Relaxed surfaces of BiS2Sc4 (Pnma)

Miller indices refer to the conventional cell with roughly a = 11.4 Å, b = 3.8 Å, c = 13.3 Å. A slab's termination, or an adsorbate's site, needn't be the most stable one. Unless it was free, the lattice is the bulk crystal's, which may come from another functional.

A (013) slab (16 Bi, 32 S and 64 Sc atoms, net moment 4.8 μB), relaxed in r2SCAN+rVV10:
112
Lattice="11.3854 0 0 0 17.5405 0 0 0 26.8345" pbc="T T F"
S 10.593 0.57 7.614
S 6.485 9.34 7.614
Bi 8.38 4.837 8.12
Bi 8.698 13.608 8.12
Sc 6.994 2.179 8.836
Sc 8.024 7.766 8.799
Sc 10.084 10.949 8.836
Sc 9.054 16.536 8.799
S 10.471 8.376 8.885
S 6.607 17.146 8.885
Sc 10.337 2.615 9.044
S 4.562 2.69 9.044
Sc 5.405 5.058 9.047
Sc 6.741 11.385 9.044
S 1.131 11.46 9.044
Sc 0.288 13.829 9.047
Bi 2.628 6.339 9.243
Sc 4.682 8.59 9.228
Bi 3.065 15.109 9.243
Sc 1.011 17.36 9.228
Sc 11.001 5.871 9.473
Sc 6.077 14.641 9.473
Sc 4.273 0.265 9.697
Sc 1.42 9.035 9.697
Sc 2.228 3.386 9.855
Sc 3.465 12.156 9.855
S 6.249 7.001 10.371
S 10.829 15.771 10.371
S 0.588 1.67 10.788
S 5.105 10.441 10.788
Bi 8.414 2.341 11.322
Sc 7.964 5.321 11.286
Bi 8.665 11.112 11.322
Sc 9.114 14.091 11.286
Sc 10.039 8.458 11.488
Sc 7.039 17.228 11.488
Sc 5.357 2.853 11.609
Sc 0.335 11.623 11.609
S 10.363 5.959 11.92
S 6.715 14.73 11.92
Sc 10.363 0.091 11.96
Sc 4.581 6.173 12.019
Sc 6.715 8.861 11.96
Sc 1.112 14.943 12.019
S 4.735 0.425 12.168
Sc 11.063 3.544 12.21
S 0.958 9.196 12.168
Sc 6.015 12.314 12.21
Sc 1.371 6.674 12.354
Sc 4.322 15.444 12.354
Sc 2.282 0.947 12.585
Sc 3.411 9.717 12.585
Bi 2.678 3.999 12.667
Bi 3.014 12.769 12.667
S 6.34 4.638 13.179
S 10.739 13.408 13.179
S 5.046 8.016 13.656
S 0.647 16.786 13.656
Sc 7.974 2.937 14.249
Bi 8.707 8.655 14.168
Sc 9.104 11.707 14.249
Bi 8.371 17.425 14.168
Sc 10.015 5.98 14.481
Sc 7.063 14.75 14.481
Sc 5.37 0.34 14.625
Sc 0.323 9.11 14.625
S 10.427 3.458 14.667
S 6.651 12.229 14.667
Sc 6.805 6.481 14.816
Sc 10.274 15.251 14.816
Sc 4.67 3.793 14.875
S 1.022 6.695 14.914
Sc 1.023 12.563 14.875
S 4.67 15.465 14.914
Sc 11.05 1.031 15.226
Sc 6.028 9.801 15.226
Sc 1.346 4.196 15.347
Sc 4.347 12.967 15.347
Bi 2.721 1.542 15.513
Sc 3.422 7.333 15.548
Bi 2.972 10.313 15.513
Sc 2.271 16.103 15.548
S 6.281 2.213 16.047
S 10.797 10.984 16.047
S 5.137 5.653 16.463
S 0.556 14.423 16.463
Sc 7.92 0.498 16.979
Sc 9.158 9.268 16.979
Sc 9.966 3.619 17.137
Sc 7.112 12.389 17.137
Sc 0.385 6.783 17.362
Sc 5.308 15.553 17.362
Sc 6.703 4.064 17.607
Bi 8.757 6.315 17.592
Sc 10.375 12.834 17.607
Bi 8.321 15.086 17.592
S 10.255 1.194 17.791
Sc 4.645 1.269 17.79
Sc 5.981 7.596 17.788
Sc 1.048 10.039 17.79
S 6.823 9.964 17.791
Sc 11.098 16.366 17.788
S 0.914 4.278 17.949
S 4.779 13.048 17.949
Sc 1.301 1.705 17.999
Sc 3.361 4.888 18.035
Sc 4.392 10.475 17.999
Sc 2.331 13.658 18.035
Bi 3.006 7.817 18.714
Bi 2.687 16.587 18.714
S 4.901 3.314 19.22
S 0.792 12.084 19.22

A (113) slab (16 Bi, 32 S and 64 Sc atoms, net moment 11.4 μB), relaxed in r2SCAN+rVV10:
112
Lattice="11.9964 0 0 3.5724 17.1729 0 0 0 26.5001" pbc="T T F"
S 11.033 12.186 7.814
Sc 2.353 0.669 7.881
S 6.116 15.378 7.962
Bi 5.186 1.332 8.496
Sc 3.699 3.879 8.509
Bi 6.401 10.073 8.497
S 1.324 2.906 8.559
S 7.69 6.075 8.723
Bi 11.771 7.475 8.749
Sc 5.835 12.993 8.696
Bi 13.956 15.994 8.835
Sc 8.837 8.301 8.958
Sc 8.826 11.885 9.013
S 9.034 2.676 9.064
Sc 9.917 5.098 9.101
Sc 5.492 7.185 9.052
S 3.172 6.169 9.243
Sc 6.75 3.805 9.291
Sc 11.953 10.4 9.312
Sc 11.444 14.187 9.267
Sc 8.324 15.59 9.299
Sc 7.868 0.387 9.537
Sc 11.299 1.589 9.565
Sc 14.569 13.174 9.811
S 2.369 10.569 9.979
Sc 1.084 4.955 10.126
Sc 4.8 15.837 10.172
S 9.762 10.088 10.462
S 9.328 13.689 10.619
Sc 2.523 1.85 10.71
Sc 2.237 8.065 10.676
S 4.778 13.372 10.903
Sc 4.599 10.847 11.138
Sc 7.78 6.284 11.41
Sc 4.179 5.011 11.49
S 0.405 0.595 11.553
Sc 7.6 9.695 11.621
Sc 8.793 2.835 11.687
Sc 5.632 1.687 11.839
S 6.579 4.054 11.795
Bi 5.149 7.959 11.781
Sc 10.841 8.171 11.755
Bi 10.637 5.197 11.872
Sc 7.105 13.444 11.894
Bi 7.332 16.532 11.881
Bi 12.721 13.734 11.986
Sc 13.738 16.588 12.028
S 7.854 0.486 12.079
Sc 10.259 11.888 12.106
S 2.058 3.777 12.235
Sc 10.207 15.447 12.183
Sc 13.401 10.834 12.417
Sc 11.885 2.65 12.846
S 13.108 8.355 12.947
Sc 3.575 13.55 13.107
S 8.69 7.923 13.183
S 8.07 11.498 13.317
Sc 13.184 5.87 13.393
S 3.652 11.066 13.553
Sc 4.874 16.771 13.654
Sc 3.359 8.587 14.083
Sc 6.552 3.974 14.317
S 14.702 15.644 14.265
S 5.333 1.762 14.421
Sc 6.5 7.533 14.394
Sc 3.021 2.833 14.472
Bi 4.039 5.687 14.514
Bi 9.427 2.888 14.619
Sc 9.654 5.976 14.606
Bi 6.123 14.224 14.628
Sc 7.556 0.561 14.661
Sc 5.919 11.25 14.745
Bi 11.61 11.462 14.719
S 10.18 15.367 14.705
Sc 7.967 16.586 14.813
S 0.786 1.653 14.947
Sc 9.16 9.726 14.879
Sc 12.581 14.41 15.01
Sc 8.979 13.137 15.09
Sc 12.16 8.574 15.362
S 11.982 6.049 15.597
Sc 10.665 0.398 15.79
Sc 2.526 11.356 15.824
S 7.432 5.732 15.881
S 6.998 9.333 16.038
Sc 11.96 3.584 16.328
Sc 3.679 14.466 16.374
S 2.394 8.852 16.521
Sc 2.19 6.247 16.689
Sc 1.888 0.659 16.935
Sc 5.319 1.86 16.963
Sc 8.436 3.831 17.201
Sc 5.315 5.233 17.233
Sc 4.807 9.021 17.188
Sc 10.009 15.616 17.209
S 13.588 13.252 17.257
Sc 11.268 12.236 17.448
Sc 6.843 14.323 17.399
S 7.725 16.745 17.436
Sc 7.934 7.536 17.487
Sc 7.922 11.12 17.542
Bi 2.804 3.427 17.665
Sc 10.924 6.428 17.804
Bi 4.988 11.946 17.751
S 9.07 13.345 17.777
S 3.439 16.515 17.941
Bi 8.001 0.916 18.005
Bi 10.359 9.348 18.003
Sc 13.06 15.542 17.991
S 10.644 4.042 18.538
Sc 10.834 1.579 18.619
S 5.727 7.235 18.686

A (100) slab (4 Bi, 8 S and 16 Sc atoms, net moment 1.9 μB), relaxed in r2SCAN+rVV10:
28
Lattice="3.7796 0 0 0 13.3829 0 0 0 26.0218" pbc="T T F"
Bi 0.945 4.446 7.322
Sc 2.835 2.344 8.172
Sc 2.835 6.206 8.816
S 0.945 7.97 9.097
Sc 0.945 12.326 9.09
S 0.945 1.394 9.527
Sc 2.835 9.506 9.908
Sc 0.945 3.814 10.474
S 2.835 11.907 10.698
Sc 2.835 0.967 11.206
S 2.835 5.39 11.209
Sc 0.945 7.083 11.549
Sc 0.945 11.339 12.382
Bi 2.835 9 12.885
Bi 0.945 2.308 13.137
Sc 2.835 4.647 13.639
Sc 2.835 0.391 14.473
Sc 0.945 7.659 14.816
S 0.945 12.082 14.813
S 0.945 5.215 15.324
Sc 2.835 10.505 15.548
Sc 0.945 2.814 16.114
S 2.835 8.086 16.495
S 2.835 1.279 16.924
Sc 2.835 5.635 16.932
Sc 0.945 12.898 17.206
Sc 0.945 9.035 17.85
Bi 2.835 11.137 18.7

A (103) slab (12 Bi, 24 S and 48 Sc atoms, net moment 7.1 μB), relaxed in r2SCAN+rVV10 with the first 34 atoms held:
84
Lattice="3.7796 0 0 0 36.6845 0 0 0 28.8158" pbc="T T F"
Sc 2.835 27.406 11.727
S 2.835 2.897 11.833
Sc 0.945 32.726 11.828
S 0.945 12.586 12.83
Sc 2.835 19.442 12.834
Sc 0.945 24.761 12.935
Sc 0.945 1.673 13.059
Bi 2.835 16.402 13.274
S 0.945 6.606 13.416
Bi 2.835 22.478 13.369
Sc 2.835 4.86 13.45
Sc 2.835 30.265 13.537
S 2.835 32.791 13.559
Sc 2.835 8.301 13.673
Sc 2.835 35.33 13.706
S 2.835 26.18 13.899
Sc 2.835 11.629 14.287
Sc 0.945 14.455 14.528
S 0.945 36.588 14.917
Sc 0.945 17.782 15.143
Sc 0.945 27.438 15.11
S 0.945 29.977 15.256
Sc 0.945 32.503 15.279
Bi 0.945 3.605 15.446
S 2.835 19.478 15.4
Sc 0.945 21.224 15.366
Bi 0.945 9.682 15.542
Sc 2.835 24.41 15.757
Sc 2.835 1.322 15.881
Sc 0.945 6.642 15.982
S 2.835 13.498 15.986
S 0.945 23.187 16.983
Sc 2.835 30.042 16.987
Sc 0.945 35.362 17.089
Sc 2.835 3.351 7.641
S 0.945 2.007 8.622
Bi 2.835 5.933 8.891
Sc 2.835 8.909 8.858
Bi 2.835 11.899 9.016
Sc 0.945 14.181 8.989
S 0.945 32.765 9.001
S 2.835 21.95 9.402
S 2.835 15.797 9.499
Sc 2.835 19.423 9.519
Sc 2.835 34.362 9.596
Sc 2.835 31.213 9.685
Sc 2.835 1.048 10.126
Sc 0.945 3.942 10.406
Sc 2.835 24.239 10.436
S 0.945 25.981 10.634
Sc 0.945 7.24 10.951
Sc 0.945 16.733 10.996
Sc 0.945 10.737 11.096
S 0.945 19.237 11.134
Sc 0.945 21.699 11.138
S 2.835 8.969 11.319
Bi 0.945 29.664 11.282
Bi 0.945 35.774 11.379
Sc 2.835 13.83 11.535
Sc 0.945 12.253 17.28
Bi 2.835 26.994 17.437
S 0.945 17.115 17.497
Bi 2.835 33.104 17.534
Sc 2.835 4.384 17.678
S 2.835 6.847 17.682
Sc 2.835 15.346 17.72
Sc 2.835 9.351 17.819
Sc 2.835 18.844 17.865
S 2.835 0.103 18.182
Sc 0.945 1.845 18.38
Sc 2.835 22.142 18.41
Sc 0.945 25.036 18.689
Sc 0.945 31.555 19.13
Sc 0.945 28.406 19.22
Sc 0.945 6.661 19.297
S 0.945 10.286 19.317
S 0.945 4.134 19.414
Sc 2.835 11.903 19.827
Bi 0.945 14.184 19.8
S 2.835 30.003 19.815
Bi 0.945 20.15 19.925
Sc 0.945 17.175 19.958
S 2.835 24.076 20.194
Sc 0.945 22.733 21.175

A (401) slab (16 Bi, 32 S and 64 Sc atoms, net moment 1.3 μB), relaxed in r2SCAN+rVV10:
112
Lattice="3.7796 0 0 0 54.729 0 0 0 26.0793" pbc="T T F"
S 0.945 27.744 7.63
Bi 0.945 17.102 7.69
Sc 2.835 53.505 7.797
Sc 0.945 25.235 7.88
S 0.945 51.854 8.249
S 2.835 31.853 8.295
Sc 0.945 30.176 8.392
Bi 0.945 41.7 8.54
Sc 2.835 4.018 8.677
S 0.945 20.91 8.73
Sc 0.945 1.394 8.846
Sc 2.835 19.126 8.8
Sc 0.945 33.471 8.835
Sc 2.835 15.24 8.929
S 2.835 6.478 8.967
Bi 2.835 10.365 9.015
Sc 2.835 43.962 8.99
Sc 2.835 22.598 9.208
Sc 0.945 38.001 9.167
Sc 0.945 47.66 9.195
Sc 2.835 27.632 9.349
Sc 2.835 50.546 9.442
Sc 0.945 8.123 9.471
S 2.835 25.126 9.492
Bi 2.835 35.755 9.457
S 2.835 0.046 9.906
S 0.945 45.293 10.023
S 0.945 14.385 10.377
Sc 2.835 40.538 10.509
Sc 0.945 53.157 10.516
Sc 0.945 11.851 10.727
S 2.835 48.362 10.705
Bi 0.945 3.619 10.944
Sc 0.945 17.055 10.88
Bi 0.945 29.198 11.132
Sc 2.835 31.626 11.056
Sc 0.945 24.752 11.192
S 2.835 18.77 11.306
Sc 0.945 20.5 11.297
S 0.945 39.04 11.36
Sc 0.945 43.192 11.537
Sc 2.835 5.947 11.585
Sc 2.835 46.052 11.622
Sc 0.945 34.714 11.745
Sc 2.835 1.464 11.942
S 0.945 7.677 11.941
Sc 2.835 9.437 12.091
Sc 2.835 14.484 12.14
Sc 2.835 37.558 12.106
Sc 0.945 49.266 12.239
Bi 2.835 22.605 12.252
Bi 2.835 51.659 12.296
S 2.835 12 12.445
Sc 2.835 27.451 12.648
S 0.945 32.42 12.72
S 2.835 41.883 12.658
S 0.945 25.937 13.422
S 2.835 35.4 13.359
Sc 0.945 40.369 13.431
S 0.945 1.09 13.634
Bi 0.945 16.16 13.783
Sc 2.835 18.553 13.841
Bi 0.945 45.214 13.827
Sc 0.945 53.335 13.939
Sc 0.945 3.653 13.988
Sc 0.945 30.261 13.973
S 2.835 5.413 14.138
Sc 0.945 11.626 14.137
Sc 2.835 33.106 14.334
Sc 0.945 7.143 14.494
Sc 0.945 21.767 14.457
Sc 2.835 24.627 14.542
S 2.835 28.779 14.719
Sc 2.835 47.319 14.782
S 0.945 49.049 14.774
Bi 2.835 38.622 14.947
Sc 2.835 43.067 14.887
Sc 0.945 36.193 15.023
Bi 2.835 9.471 15.135
Sc 2.835 50.764 15.199
Sc 2.835 1.239 15.352
S 0.945 19.457 15.374
Sc 2.835 14.662 15.563
Sc 0.945 27.281 15.57
S 2.835 53.434 15.703
S 2.835 22.526 16.056
S 0.945 13.044 16.173
Sc 2.835 4.967 16.608
Sc 0.945 17.273 16.637
Bi 0.945 32.064 16.622
S 0.945 42.693 16.587
Sc 0.945 40.187 16.73
Sc 2.835 20.159 16.885
Sc 2.835 29.818 16.913
Sc 0.945 45.222 16.871
Bi 0.945 2.725 17.064
S 0.945 6.613 17.112
Sc 0.945 23.858 17.089
Sc 2.835 11.696 17.233
Sc 2.835 34.348 17.245
Sc 0.945 52.58 17.151
S 2.835 46.91 17.349
Sc 0.945 48.693 17.279
Sc 0.945 9.072 17.402
Bi 2.835 26.119 17.539
Sc 2.835 37.643 17.687
S 2.835 15.965 17.83
S 0.945 35.966 17.784
Sc 2.835 42.584 18.199
Sc 0.945 14.314 18.283
S 2.835 40.075 18.449
Bi 2.835 50.717 18.389

A (101) slab (8 Bi, 16 S and 32 Sc atoms, net moment 3.9 μB), relaxed in r2SCAN+rVV10 with the first 26 atoms held:
56
Lattice="3.7796 0 0 0 17.5707 0 0 0 31.4628" pbc="T T F"
Sc 0.945 3.094 11.666
Sc 0.945 8.926 12.447
S 0.945 0.656 12.467
Bi 2.835 13.903 13.104
Sc 2.835 5.717 13.518
S 2.835 10.299 13.475
Sc 0.945 16.12 13.801
Sc 2.835 1.451 13.987
S 0.945 7.272 14.313
Sc 0.945 11.854 14.27
Bi 0.945 3.668 14.684
Sc 2.835 8.645 15.341
S 2.835 16.915 15.321
Sc 2.835 14.477 16.122
Sc 0.945 6.091 16.591
S 0.945 12.819 16.624
Sc 2.835 3.115 16.933
Sc 0.945 17.451 16.983
Sc 2.835 11.286 17.456
Bi 0.945 8.977 17.641
S 2.835 5.329 18.147
S 0.945 2.048 18.313
Bi 2.835 15.971 18.819
Sc 0.945 13.662 19.004
Sc 0.945 4.262 19.527
Sc 2.835 7.498 19.477
Sc 2.835 7.15 7.645
S 0.945 5.403 7.828
Sc 0.945 16.217 8.104
Sc 2.835 13.305 8.245
Sc 0.945 9.966 8.435
Bi 0.945 1.524 8.823
Sc 2.835 3.859 8.802
S 0.945 12.215 9.576
S 2.835 15.486 9.554
Bi 2.835 8.553 10.21
Sc 0.945 6.229 10.293
Sc 2.835 0.142 10.818
Sc 0.945 14.359 10.867
S 2.835 4.73 11.172
Sc 2.835 11.473 11.175
Sc 2.835 1.313 19.848
S 2.835 12.118 19.844
Sc 0.945 10.424 20.345
S 0.945 7.913 21.191
Sc 0.945 16.113 21.218
Bi 2.835 3.781 21.816
S 2.835 0.072 22.028
Sc 2.835 13.207 22.174
Sc 0.945 1.602 22.602
Sc 2.835 8.882 22.668
Sc 0.945 5.958 22.781
Bi 0.945 11.094 23.358
S 0.945 14.677 23.379
Sc 2.835 16.19 23.966
S 2.835 6.858 24.116

A (102) slab (8 Bi, 16 S and 32 Sc atoms, net moment 5.6 μB), relaxed in r2SCAN+rVV10 with the first 23 atoms held:
56
Lattice="3.7796 0 0 0 26.4124 0 0 0 27.2384" pbc="T T F"
Sc 0.945 14.582 11.712
Bi 2.835 22.689 11.829
Sc 0.945 25.012 11.759
Sc 0.945 6.638 11.919
Bi 0.945 9.71 11.963
Sc 0.945 17.772 12.842
S 2.835 26.261 12.934
S 2.835 13.408 13.001
Sc 2.835 3.94 13.219
S 2.835 19.406 13.363
S 2.835 6.431 13.639
Sc 0.945 21.136 13.603
Sc 0.945 12.007 14.02
Sc 2.835 8.915 14.182
Sc 0.945 0.901 14.328
Sc 2.835 24.221 14.491
S 0.945 3.385 14.872
Sc 2.835 15.092 14.907
S 0.945 16.822 15.148
Sc 0.945 5.876 15.292
S 0.945 22.82 15.509
S 0.945 9.967 15.576
Sc 2.835 18.456 15.668
Sc 2.835 20.127 7.59
S 2.835 22.655 7.839
Sc 0.945 17.327 8.602
Sc 2.835 14.532 8.866
S 0.945 7.07 9.163
S 0.945 19.769 9.166
Sc 2.835 24.771 9.198
Sc 0.945 22.189 9.522
S 0.945 0.042 9.588
Sc 2.835 5.423 9.609
S 0.945 13.002 9.62
Sc 2.835 8.58 9.974
Sc 2.835 1.24 10.846
Bi 2.835 16.684 10.823
Bi 0.945 3.595 10.912
Sc 2.835 19.678 10.856
Sc 2.835 11.847 10.979
Bi 2.835 0.107 16.56
Sc 2.835 3.177 16.606
Sc 2.835 11.284 16.707
Bi 0.945 13.584 16.77
Sc 2.835 21.58 16.759
Sc 0.945 24.388 17.482
Bi 2.835 6.181 17.595
Sc 0.945 16.451 17.559
Sc 0.945 8.558 17.668
Bi 0.945 19.393 17.952
Sc 0.945 1.237 18.545
S 2.835 9.816 18.698
S 2.835 23.215 18.823
Sc 0.945 4.379 18.926
S 2.835 2.734 19.369
Sc 0.945 21.741 19.593

A (201) slab (8 Bi, 16 S and 32 Sc atoms, net moment 2.4 μB), relaxed in r2SCAN+rVV10:
56
Lattice="3.7796 0 0 0 29.0867 0 0 0 25.2739" pbc="T T F"
Sc 0.945 23.669 7.994
Bi 2.835 9.268 8.083
S 2.835 17.619 8.48
S 2.835 5.45 8.622
Sc 0.945 19.295 8.641
Sc 2.835 26.547 8.605
Sc 2.835 2.993 8.707
S 0.945 13.526 8.773
Bi 2.835 21.605 8.799
Sc 0.945 7.139 8.858
Sc 0.945 16.038 8.991
Sc 0.945 0.456 9.197
Sc 0.945 11.079 9.467
S 0.945 25.324 9.761
S 2.835 28.364 10.392
Sc 2.835 13.781 10.479
Sc 2.835 24.047 10.862
Bi 0.945 2.913 11.014
S 2.835 11.387 11.166
Sc 2.835 17.98 11.232
Sc 0.945 21.184 11.221
Sc 2.835 5.315 11.291
Sc 2.835 8.84 11.261
S 0.945 7.088 11.37
Sc 0.945 27.062 11.478
Bi 0.945 15.65 11.895
Sc 2.835 0.923 12.341
S 2.835 22.25 12.607
S 0.945 19.151 12.667
Sc 0.945 11.392 12.933
Bi 2.835 25.752 13.379
Sc 2.835 14.34 13.796
S 2.835 5.227 13.904
Sc 0.945 3.475 14.013
Sc 0.945 7 13.982
Sc 0.945 23.422 14.042
S 0.945 0.928 14.108
Sc 2.835 20.218 14.053
Bi 2.835 9.402 14.26
Sc 0.945 17.354 14.412
Sc 0.945 27.621 14.794
S 0.945 13.038 14.882
S 2.835 16.078 15.513
Sc 2.835 1.236 15.807
Sc 2.835 11.859 16.077
Sc 2.835 25.364 16.283
Sc 2.835 5.176 16.415
Bi 0.945 19.797 16.475
S 2.835 27.875 16.501
Sc 0.945 9.322 16.567
Sc 2.835 22.107 16.633
S 0.945 6.865 16.652
Sc 0.945 14.855 16.668
S 0.945 23.782 16.794
Bi 0.945 3.047 17.191
Sc 2.835 17.733 17.28

A (112) slab (16 Bi, 32 S and 64 Sc atoms, net moment 9.8 μB), relaxed in r2SCAN+rVV10:
112
Lattice="11.9964 0 0 2.3816 15.1846 0 0 0 27.5139" pbc="T T F"
Bi 6.313 8.591 7.51
Sc 8.377 10.513 7.887
Bi 11.754 6.235 8.19
Sc 8.835 7.098 8.202
Sc 11.935 9.14 8.337
Sc 2.678 12.06 8.266
S 7.716 4.864 8.444
Sc 3.64 2.784 8.542
Sc 5.475 5.936 8.535
Sc 4.624 14.656 8.468
S 9.247 12.649 8.711
S 1.298 1.804 8.821
S 2.39 9.541 8.76
S 3.118 5.112 8.921
Sc 9.933 3.945 8.991
S 4.999 12.262 9.03
Bi 5.011 0.354 9.187
S 9.007 1.581 9.375
Sc 6.734 2.769 9.39
S 9.732 9.113 9.393
Sc 4.636 9.949 9.911
Sc 11.318 0.619 9.978
Sc 1.059 4.057 10.025
Sc 2.24 7.224 9.952
Bi 12.64 13.021 9.962
Sc 10.124 14.616 10.138
Sc 7.163 12.673 10.255
Sc 7.605 8.92 10.644
Sc 10.211 11.232 10.595
Sc 10.814 7.504 11.04
Sc 2.49 1.14 11.137
Sc 7.781 5.544 11.051
Bi 5.161 7.232 11.08
Sc 13.403 10.289 11.116
Sc 3.619 13.052 11.183
Sc 4.148 4.362 11.351
Bi 10.627 4.592 11.7
S 6.546 3.438 11.805
Sc 8.773 2.228 11.934
S 8.071 11.022 11.963
S 13.116 7.893 12.097
S 0.378 0.04 12.157
S 3.635 10.698 12.22
Sc 5.597 1.137 12.318
S 2.027 3.295 12.31
S 8.65 7.461 12.487
Bi 6.132 14.03 12.694
S 10.218 15.167 12.661
Sc 12.539 14.13 12.872
Sc 11.871 2.266 13.122
Sc 1.164 5.548 13.113
Sc 3.363 8.313 13.16
Sc 9.006 13.026 13.231
Sc 5.902 11.028 13.284
Bi 11.545 11.298 13.283
Sc 9.098 9.557 13.743
Sc 6.471 7.323 13.771
Bi 4.023 5.581 14.231
Sc 9.667 5.852 14.23
Sc 6.562 3.854 14.283
Sc 12.206 8.567 14.353
Sc 2.408 11.332 14.401
Sc 3.698 14.613 14.392
Sc 3.029 2.749 14.642
Bi 9.437 2.849 14.82
S 5.351 1.712 14.853
S 6.918 9.418 15.027
Sc 7.59 0.558 15.196
S 13.542 13.585 15.204
S 11.934 6.182 15.294
S 0.813 1.655 15.357
S 2.453 8.986 15.417
S 7.498 5.858 15.551
Sc 6.796 14.651 15.58
S 9.023 13.442 15.709
Bi 4.942 12.287 15.813
Sc 11.421 12.517 16.162
Sc 11.95 3.828 16.331
Sc 10.697 0.555 16.377
Sc 2.165 6.59 16.398
Bi 10.408 9.647 16.434
Sc 4.755 9.375 16.474
Sc 7.788 11.335 16.463
Sc 5.358 5.648 16.919
Sc 7.964 7.959 16.87
Sc 8.406 4.206 17.259
Sc 5.445 2.263 17.376
Sc 1.87 1.076 17.536
Sc 2.514 12.822 17.489
Bi 2.928 3.858 17.552
Sc 10.933 6.931 17.603
Sc 13.329 9.655 17.562
S 4.18 0.114 18.138
S 5.836 7.767 18.12
Sc 8.835 14.11 18.123
Bi 8.176 1.341 18.326
S 10.57 4.617 18.484
Sc 5.636 12.935 18.523
S 12.451 11.767 18.593
S 14.271 15.075 18.693
S 6.322 4.231 18.803
S 1.182 7.339 18.754
Sc 10.945 2.223 19.046
Sc 10.094 10.943 18.979
Sc 11.929 14.095 18.972
S 7.853 12.015 19.07
Sc 0.894 4.819 19.248
Sc 3.634 7.74 19.177
Sc 6.734 9.781 19.312
Bi 3.815 10.644 19.323
Sc 7.191 6.366 19.627
Bi 9.256 8.288 20.003

A (302) slab (16 Bi, 32 S and 64 Sc atoms, net moment 9.3 μB), relaxed in r2SCAN+rVV10:
112
Lattice="3.7796 0 0 0 46.1566 0 0 0 27.5928" pbc="T T F"
Sc 0.945 3.446 7.424
Sc 2.835 25.953 7.607
Sc 2.835 11.225 7.93
Sc 0.945 28.653 7.861
Sc 2.835 41.771 7.883
Sc 2.835 0.169 8.146
S 2.835 39.359 8.158
S 2.835 4.83 8.283
S 2.835 16.678 8.317
Sc 0.945 18.368 8.284
Bi 2.835 20.686 8.371
Bi 0.945 44.022 8.439
S 0.945 24.449 8.518
S 0.945 35.375 8.892
S 0.945 1.575 8.986
Bi 2.835 8.39 9.037
Sc 2.835 37.064 8.985
S 0.945 12.549 9.055
Sc 0.945 15.174 9.056
Bi 0.945 31.403 9.061
S 2.835 27.775 9.297
Sc 2.835 33.67 9.545
Sc 0.945 5.966 9.786
Sc 2.835 23.41 9.943
Sc 0.945 39.93 9.987
Sc 2.835 2.933 10.072
Sc 0.945 26.334 10.293
Sc 0.945 10.338 10.396
Sc 2.835 13.114 10.712
Sc 0.945 20.573 10.749
Sc 2.835 43.056 10.653
Sc 2.835 29.767 10.813
Sc 0.945 46.072 10.903
Sc 2.835 17.285 11.049
Sc 0.945 35.786 11.486
Bi 2.835 38.159 11.698
S 0.945 41.746 11.845
S 2.835 10.964 12.032
Bi 0.945 15.034 12.025
S 2.835 21.799 11.959
S 2.835 34.12 12.022
Sc 0.945 32.386 12.133
Sc 2.835 8.303 12.198
S 0.945 6.557 12.3
S 0.945 18.622 12.3
S 2.835 45.014 12.299
Bi 0.945 2.611 12.405
Bi 2.835 25.382 12.386
S 0.945 29.822 12.521
Sc 2.835 4.885 12.743
Sc 0.945 23.136 13.094
Sc 2.835 40.737 13.283
Sc 0.945 27.476 13.439
Sc 0.945 43.708 13.44
Sc 2.835 19.855 13.537
Sc 0.945 10.795 13.737
Sc 2.835 0.846 13.856
Sc 0.945 37.942 14.055
Sc 2.835 14.09 14.153
Sc 2.835 30.321 14.153
Sc 0.945 17.061 14.31
Sc 2.835 34.661 14.499
Sc 0.945 6.756 14.849
S 2.835 27.976 15.072
Bi 2.835 9.03 15.188
Bi 0.945 32.416 15.207
S 2.835 5.084 15.293
S 0.945 12.784 15.294
S 2.835 39.175 15.293
Sc 0.945 3.338 15.395
Sc 2.835 25.411 15.46
S 0.945 0.677 15.561
S 0.945 23.678 15.571
S 0.945 35.999 15.634
Bi 2.835 42.763 15.567
S 2.835 16.051 15.748
Bi 0.945 19.639 15.895
Sc 2.835 22.012 16.107
Sc 0.945 40.513 16.544
Sc 2.835 11.725 16.689
Sc 0.945 28.031 16.78
Sc 2.835 37.224 16.844
Sc 0.945 14.741 16.94
Sc 0.945 44.684 16.881
Sc 2.835 1.303 17.197
Sc 2.835 31.464 17.3
Sc 0.945 8.708 17.52
Sc 2.835 17.868 17.606
Sc 0.945 34.388 17.649
Sc 2.835 5.675 17.807
Sc 0.945 24.127 18.048
S 0.945 30.023 18.296
Bi 2.835 26.394 18.532
Sc 2.835 42.624 18.536
S 2.835 45.248 18.538
Bi 0.945 3.251 18.556
S 2.835 10.066 18.607
Sc 0.945 20.734 18.608
S 2.835 22.423 18.701
S 2.835 33.349 19.075
Bi 2.835 13.775 19.154
Bi 0.945 37.111 19.222
S 0.945 6.811 19.31
Sc 2.835 39.429 19.309
S 0.945 41.12 19.275
Sc 0.945 11.472 19.447
S 0.945 18.438 19.434
Sc 0.945 0.415 19.663
Sc 0.945 16.026 19.71
Sc 2.835 29.144 19.732
Sc 0.945 31.844 19.986
Sc 2.835 8.195 20.169
